Relaxed point defects in Co (P63/mmc)

Each is one defect in a periodic cell, named by the atoms that it adds and removes. Nearby atoms may have rearranged, and its site needn't be the most stable one. Unless it was free, the lattice is the bulk crystal's, which may come from another functional.

Cu in place of one Co atom (Co63Cu, net moment 111.3 μB), relaxed in r2SCAN:
64
Lattice="0 -8.5601 4.0178 -4.9422 -8.5601 -4.0178 0 -17.1203 -8.0357" pbc="T T T"
Cu -4.939 -24.252 -11.072
Co -4.938 -31.374 -9.06
Co -4.939 -27.114 -9.054
Co -2.459 -22.821 -9.05
Co -3.701 -20.687 -9.06
Co -3.704 -24.965 -9.048
Co -4.938 -22.827 -9.05
Co -3.707 -30.663 -7.007
Co -4.937 -28.526 -7.004
Co -3.703 -26.39 -7.02
Co -4.939 -24.251 -6.971
Co -2.468 -24.252 -7.017
Co -3.705 -22.113 -7.02
Co -1.231 -22.111 -6.999
Co -4.937 -19.971 -7.009
Co -2.466 -19.975 -7.008
Co -3.709 -17.835 -7.009
Co -1.242 -17.831 -7.008
Co -4.939 -15.688 -7.012
Co -2.472 -15.696 -7.005
Co -4.939 -27.106 -5.045
Co -2.472 -27.109 -5.044
Co -3.705 -24.968 -5.037
Co -1.241 -24.97 -5.047
Co -4.938 -22.823 -5.035
Co -2.472 -22.825 -5.045
Co -3.703 -20.686 -5.045
Co -1.233 -20.681 -5.041
Co -4.939 -18.545 -5.042
Co -2.469 -18.546 -5.043
Co -3.703 -16.406 -5.043
Co -1.231 -16.405 -5.03
Co -4.938 -14.264 -5.045
Co -2.476 -14.261 -5.032
Co -3.703 -12.125 -5.042
Co -1.232 -12.127 -5.042
Co -3.701 -22.11 -2.988
Co -1.228 -22.103 -2.989
Co -4.937 -19.974 -2.992
Co -2.47 -19.967 -2.99
Co -3.705 -17.83 -2.986
Co -1.231 -17.829 -3.002
Co -4.939 -15.689 -3.006
Co -2.468 -15.691 -2.999
Co -3.704 -13.551 -2.982
Co -1.23 -13.553 -3.002
Co -4.937 -11.409 -2.989
Co -2.466 -11.415 -2.99
Co -3.693 -9.271 -2.99
Co -1.226 -9.275 -2.991
Co -2.463 -7.136 -2.987
Co -4.939 -18.548 -1.025
Co -2.464 -18.549 -1.026
Co -3.694 -16.41 -1.029
Co -1.231 -16.408 -1.02
Co -2.462 -14.265 -1.027
Co -3.699 -12.12 -1.023
Co -1.23 -12.126 -1.027
Co -2.467 -9.986 -1.025
Co -1.233 -7.846 -1.026
Co -1.23 -3.565 -1.024
Co -1.233 -13.55 1.03
Co -2.462 -11.407 1.028
Co -1.23 -9.27 1.032

Ga in place of one Co atom (Co63Ga, net moment 110.2 μB), relaxed in r2SCAN:
64
Lattice="0 -8.5601 4.0178 -4.9422 -8.5601 -4.0178 0 -17.1203 -8.0357" pbc="T T T"
Co -2.46 -22.821 -9.057
Co -3.705 -20.683 -9.057
Co -3.703 -24.971 -9.021
Ga 0 -15.694 -7.063
Co -3.698 -30.643 -7.01
Co -3.707 -26.392 -7.024
Co -2.474 -24.254 -7.023
Co -3.708 -22.118 -7.021
Co -1.238 -22.111 -7.006
Co -2.471 -19.975 -7.01
Co -1.257 -17.856 -7.013
Co -3.72 -17.841 -7.011
Co -2.498 -15.697 -7.008
Co -1.249 -24.974 -5.077
Co 0 -22.81 -5.072
Co -2.477 -27.112 -5.044
Co -3.709 -24.973 -5.035
Co -2.477 -22.827 -5.037
Co -3.707 -20.689 -5.045
Co -1.238 -20.681 -5.039
Co -2.475 -18.551 -5.041
Co 0 -18.559 -5.041
Co -3.709 -16.411 -5.043
Co -1.239 -16.411 -5.003
Co -2.482 -14.261 -5.039
Co 0 -14.264 -5.003
Co -3.708 -12.126 -5.042
Co -1.237 -12.123 -5.039
Co -3.708 -22.11 -2.99
Co -1.244 -22.083 -2.992
Co -2.474 -19.972 -2.993
Co 0 -19.959 -2.989
Co -3.707 -17.833 -2.991
Co -1.235 -17.832 -3.007
Co -2.469 -15.694 -3.005
Co -3.705 -13.551 -2.988
Co -1.234 -13.558 -3.003
Co -2.472 -11.414 -2.992
Co 0 -11.416 -2.989
Co -3.685 -9.296 -2.995
Co -1.223 -9.281 -2.993
Co -2.444 -7.137 -2.99
Co 0 -7.13 -3
Co 0 -15.694 -2.947
Co -3.693 -16.414 -1.059
Co -2.465 -18.552 -1.026
Co 0 -18.546 -1.023
Co -1.234 -16.412 -1.017
Co -2.465 -14.266 -1.019
Co 0 -14.265 -1.017
Co -3.704 -12.121 -1.022
Co -1.235 -12.128 -1.027
Co -2.467 -9.991 -1.023
Co 0 -9.989 -1.023
Co -1.233 -7.85 -1.025
Co 0 -5.705 -1.026
Co -1.235 -3.566 -1.024
Co -1.234 -13.55 1.028
Co -2.469 -11.412 1.025
Co 0 -11.414 1.025
Co -1.235 -9.273 1.027
Co 0 -7.131 0.998
Co 0 -2.855 1.024
Co 0 -9.989 2.994

Zr in place of one Co atom (Co63Zr, net moment 108.5 μB), relaxed in r2SCAN:
64
Lattice="0 -8.5601 4.0178 -4.9422 -8.5601 -4.0178 0 -17.1203 -8.0357" pbc="T T T"
Zr -4.938 -24.238 -11.04
Co -4.938 -31.31 -9.177
Co -4.938 -27.058 -9.097
Co -2.512 -22.845 -9.11
Co -3.702 -20.667 -9.034
Co -3.645 -25.003 -8.933
Co -4.938 -22.756 -8.907
Co -1.252 -22.11 -7.065
Co -3.663 -30.549 -7.033
Co -4.939 -28.485 -7.041
Co -3.704 -26.394 -7.007
Co -4.938 -24.251 -7.037
Co -2.466 -24.221 -7.025
Co -3.689 -22.118 -6.984
Co -4.938 -20.002 -7.006
Co -2.487 -19.995 -7.024
Co -3.726 -17.862 -7.021
Co -1.299 -17.927 -7.032
Co -4.938 -15.703 -7.025
Co -2.575 -15.714 -7.03
Co -1.278 -24.999 -5.132
Co -2.421 -14.285 -5.092
Co -4.938 -27.11 -5.004
Co -2.473 -27.114 -5.032
Co -3.712 -24.973 -5.036
Co -4.939 -22.832 -5.025
Co -2.421 -22.845 -4.956
Co -3.7 -20.699 -5.005
Co -1.229 -20.652 -5.044
Co -4.938 -18.56 -5.037
Co -2.484 -18.556 -5.022
Co -3.717 -16.414 -5.016
Co -4.938 -14.262 -5.017
Co -3.703 -12.123 -5.035
Co -1.232 -12.107 -5.016
Co -1.289 -16.444 -4.915
Co -3.72 -22.097 -3.003
Co -1.272 -21.989 -3.015
Co -4.939 -19.958 -2.991
Co -2.475 -19.946 -3.003
Co -3.705 -17.837 -3.025
Co -1.232 -17.832 -2.989
Co -4.938 -15.691 -3.006
Co -2.468 -15.66 -3.008
Co -1.245 -13.557 -2.966
Co -3.683 -13.55 -3.047
Co -4.939 -11.44 -3.023
Co -2.448 -11.435 -3.006
Co -3.636 -9.368 -3.014
Co -1.209 -9.302 -3.003
Co -2.36 -7.155 -3.012
Co -3.656 -16.439 -1.114
Co -2.461 -18.554 -1.014
Co -4.938 -18.508 -0.974
Co -1.221 -16.413 -1.019
Co -3.706 -12.092 -1.026
Co -1.234 -12.14 -0.988
Co -2.451 -9.996 -1.004
Co -1.216 -7.853 -0.998
Co -1.231 -3.563 -1.018
Co -2.514 -14.285 -0.937
Co -1.215 -13.537 1.016
Co -2.46 -11.386 1.014
Co -1.23 -9.277 0.993

Mg in place of one Co atom (Co63Mg, net moment 110 μB), relaxed in r2SCAN:
64
Lattice="0 -8.5601 4.0178 -4.9422 -8.5601 -4.0178 0 -17.1203 -8.0357" pbc="T T T"
Mg -4.937 -24.241 -11.049
Co -4.939 -31.352 -9.12
Co -4.938 -27.088 -9.071
Co -2.484 -22.832 -9.077
Co -3.679 -24.982 -8.973
Co -4.939 -22.798 -8.959
Co -3.704 -20.675 -9.034
Co -3.685 -30.596 -7.032
Co -4.939 -28.5 -7.03
Co -3.704 -26.392 -7.035
Co -4.938 -24.251 -7
Co -2.466 -24.24 -7.029
Co -3.696 -22.117 -7.024
Co -1.24 -22.111 -7.033
Co -4.939 -19.983 -7.015
Co -2.474 -19.981 -7.026
Co -1.278 -17.879 -7.03
Co -3.723 -17.849 -7.026
Co -4.938 -15.69 -7.028
Co -2.529 -15.708 -7.028
Co -1.253 -24.98 -5.089
Co -2.451 -14.271 -5.059
Co -4.937 -27.108 -5.014
Co -2.473 -27.113 -5.027
Co -3.707 -24.975 -5.022
Co -4.939 -22.826 -5.022
Co -2.451 -22.832 -4.985
Co -3.701 -20.694 -5.015
Co -1.229 -20.666 -5.033
Co -4.938 -18.552 -5.024
Co -2.478 -18.553 -5.02
Co -3.709 -16.413 -5.021
Co -1.256 -16.421 -4.955
Co -4.939 -14.26 -5.021
Co -3.703 -12.124 -5.028
Co -1.231 -12.115 -5.016
Co -3.713 -22.103 -3.006
Co -1.249 -22.037 -3.014
Co -4.939 -19.966 -3.005
Co -2.472 -19.962 -3.009
Co -3.705 -17.831 -3.004
Co -1.23 -17.832 -3.017
Co -4.938 -15.69 -3.039
Co -2.467 -15.68 -3.011
Co -3.694 -13.551 -3.015
Co -1.238 -13.557 -3.005
Co -4.939 -11.426 -3.022
Co -2.462 -11.42 -3.009
Co -3.656 -9.319 -3.012
Co -1.212 -9.289 -3.008
Co -2.404 -7.147 -3.01
Co -3.682 -16.42 -1.072
Co -2.46 -18.553 -1.01
Co -4.938 -18.533 -0.989
Co -1.227 -16.415 -1.005
Co -2.485 -14.273 -0.967
Co -3.705 -12.106 -1.016
Co -1.234 -12.134 -0.998
Co -2.455 -9.994 -1.002
Co -1.225 -7.853 -1.003
Co -1.232 -3.565 -1.01
Co -1.221 -13.542 1.011
Co -2.464 -11.402 1.009
Co -1.229 -9.271 1.014

Nb in place of one Co atom (Co63Nb, net moment 108.4 μB), relaxed in r2SCAN:
64
Lattice="0 -8.5601 4.0178 -4.9422 -8.5601 -4.0178 0 -17.1203 -8.0357" pbc="T T T"
Nb -4.938 -24.245 -11.011
Co -4.938 -31.343 -9.131
Co -4.938 -27.08 -9.089
Co -2.495 -22.839 -9.094
Co -3.701 -20.667 -9.055
Co -3.654 -24.997 -8.988
Co -4.939 -22.768 -8.972
Co -3.674 -30.591 -7.019
Co -4.938 -28.504 -7.017
Co -3.705 -26.392 -6.997
Co -4.938 -24.25 -7.034
Co -2.466 -24.233 -7.009
Co -3.693 -22.118 -6.981
Co -1.242 -22.109 -7.036
Co -4.938 -19.992 -6.998
Co -2.481 -19.989 -7.006
Co -1.279 -17.896 -7.02
Co -3.718 -17.849 -7.007
Co -4.938 -15.694 -7.015
Co -2.541 -15.703 -7.021
Co -1.258 -24.984 -5.097
Co -1.231 -20.67 -5.051
Co -2.44 -14.279 -5.076
Co -4.938 -27.1 -5.031
Co -2.468 -27.108 -5.045
Co -3.707 -24.967 -5.05
Co -4.939 -22.832 -5.041
Co -2.442 -22.837 -5.003
Co -3.703 -20.695 -5.029
Co -4.938 -18.559 -5.042
Co -2.479 -18.557 -5.04
Co -3.716 -16.413 -5.038
Co -1.28 -16.437 -4.97
Co -4.939 -14.266 -5.035
Co -3.702 -12.125 -5.042
Co -1.233 -12.107 -5.037
Co -3.712 -22.1 -2.99
Co -1.261 -22.031 -3.001
Co -4.938 -19.962 -2.977
Co -2.474 -19.953 -2.989
Co -3.702 -17.833 -3.005
Co -1.229 -17.832 -2.979
Co -4.938 -15.691 -2.994
Co -2.468 -15.673 -2.991
Co -1.241 -13.558 -2.964
Co -3.693 -13.549 -3.018
Co -4.938 -11.426 -3.001
Co -2.453 -11.428 -2.989
Co -3.655 -9.336 -3.002
Co -1.217 -9.289 -2.989
Co -2.393 -7.143 -3.003
Co -3.676 -16.424 -1.079
Co -4.938 -18.522 -1.007
Co -2.466 -18.548 -1.028
Co -1.227 -16.407 -1.032
Co -2.493 -14.276 -0.986
Co -3.703 -12.11 -1.033
Co -1.232 -12.135 -1.012
Co -2.455 -9.997 -1.022
Co -1.218 -7.853 -1.02
Co -1.232 -3.565 -1.025
Co -1.223 -13.54 1.028
Co -2.46 -11.393 1.029
Co -1.232 -9.273 1.013
